Relaxed structures: Ba4AgAuO4F2

Superlattices of Ba4AgAuO4F2 and Sr4AgAuO4F2 were built with (001) interfaces. Each has n planes of Ba and then n of Sr, and n was varied. Indices refer to the conventional cell of the ordered crystal (C2/m). Each stands free: its atoms and lattice relaxed, so the two kinds of layer share one in-plane lattice. The two pure crystals are given unstrained, in the same structure.

Ba2Sr2AgAuO4F2 (Cm), 2 + 2 superlattice, relaxed in PBEsol:
{"group": "Cm", "cell": {"a": 17.469, "b": 4.036, "c": 6.985, "beta": 97.84}, "sites": [["Ag", "2a", 0.0026, 0, 0.9647], ["Au", "2a", 0.4975, 0, 0.5276], ["Ba", "2a", 0.1477, 0, 0.3834], ["Ba", "2a", 0.3502, 0, 0.1154], ["F", "2a", 0.2498, 0.5, 0.2551], ["F", "2a", 0.2504, 0, 0.7462], ["O", "2a", 0.1128, 0.5, 0.5611], ["O", "2a", 0.1188, 0, 0.0214], ["O", "2a", 0.3826, 0, 0.4794], ["O", "2a", 0.3862, 0.5, 0.9428], ["Sr", "2a", 0.1607, 0.5, 0.8911], ["Sr", "2a", 0.3407, 0.5, 0.6119]]}

Ba2Sr2AgAuO4F2 (Cm), 2 + 2 superlattice, relaxed in r2SCAN:
{"group": "Cm", "cell": {"a": 17.466, "b": 4.073, "c": 7.062, "beta": 97.85}, "sites": [["Ag", "2a", 0.0027, 0, 0.9651], ["Au", "2a", 0.4974, 0, 0.5268], ["Ba", "2a", 0.1478, 0, 0.3832], ["Ba", "2a", 0.3497, 0, 0.1156], ["F", "2a", 0.2499, 0.5, 0.2565], ["F", "2a", 0.2503, 0, 0.7451], ["O", "2a", 0.1135, 0.5, 0.5626], ["O", "2a", 0.1202, 0, 0.0211], ["O", "2a", 0.3818, 0, 0.4796], ["O", "2a", 0.385, 0.5, 0.9417], ["Sr", "2a", 0.1623, 0.5, 0.8912], ["Sr", "2a", 0.3395, 0.5, 0.6115]]}

Ba2Sr2AgAuO4F2 (C2/m), 4 + 4 superlattice, relaxed in PBEsol:
{"group": "C2/m", "cell": {"a": 17.46, "b": 4.019, "c": 14.116, "beta": 97.19}, "sites": [["Ag", "4i", 0.001, 0, 0.2277], ["Au", "2b", 0, 0.5, 0], ["Au", "2d", 0, 0.5, 0.5], ["Ba", "4i", 0.1511, 0, 0.4268], ["Ba", "4i", 0.1517, 0.5, 0.6981], ["F", "4i", 0.2444, 0.5, 0.3541], ["F", "4i", 0.2483, 0, 0.1104], ["O", "4i", 0.115, 0, 0.7844], ["O", "4i", 0.1151, 0.5, 0.5176], ["O", "4i", 0.1152, 0.5, 0.0195], ["O", "4i", 0.1169, 0, 0.2516], ["Sr", "4i", 0.1545, 0, 0.9504], ["Sr", "4i", 0.1586, 0.5, 0.1842]]}

Ba2Sr2AgAuO4F2 (C2/m), 4 + 4 superlattice, relaxed in r2SCAN:
{"group": "C2/m", "cell": {"a": 17.442, "b": 4.07, "c": 14.22, "beta": 97.51}, "sites": [["Ag", "4i", 0.0028, 0, 0.2279], ["Au", "2b", 0, 0.5, 0], ["Au", "2d", 0, 0.5, 0.5], ["Ba", "4i", 0.151, 0.5, 0.6993], ["Ba", "4i", 0.1536, 0, 0.429], ["F", "4i", 0.2467, 0.5, 0.3571], ["F", "4i", 0.2495, 0, 0.1104], ["O", "4i", 0.1147, 0, 0.7855], ["O", "4i", 0.1159, 0.5, 0.5178], ["O", "4i", 0.1161, 0.5, 0.021], ["O", "4i", 0.1201, 0, 0.2525], ["Sr", "4i", 0.1545, 0, 0.9517], ["Sr", "4i", 0.1614, 0.5, 0.1857]]}

Sr4AgAuO4F2 (C2/m), relaxed in PBEsol:
{"group": "C2/m", "cell": {"a": 17.221, "b": 3.914, "c": 6.769, "beta": 97.45}, "sites": [["Ag", "2a", 0, 0, 0], ["Au", "2d", 0, 0.5, 0.5], ["F", "4i", 0.2499, 0.5, 0.2551], ["O", "4i", 0.1168, 0.5, 0.5406], ["O", "4i", 0.1182, 0, 0.039], ["Sr", "4i", 0.1549, 0, 0.3852], ["Sr", "4i", 0.1567, 0.5, 0.8868]]}

Sr4AgAuO4F2 (C2/m), relaxed in r2SCAN:
{"group": "C2/m", "cell": {"a": 17.232, "b": 3.947, "c": 6.825, "beta": 97.47}, "sites": [["Ag", "2a", 0, 0, 0], ["Au", "2d", 0, 0.5, 0.5], ["F", "4i", 0.2499, 0.5, 0.2562], ["O", "4i", 0.1174, 0.5, 0.5412], ["O", "4i", 0.1195, 0, 0.0393], ["Sr", "4i", 0.1557, 0, 0.3856], ["Sr", "4i", 0.1581, 0.5, 0.8871]]}
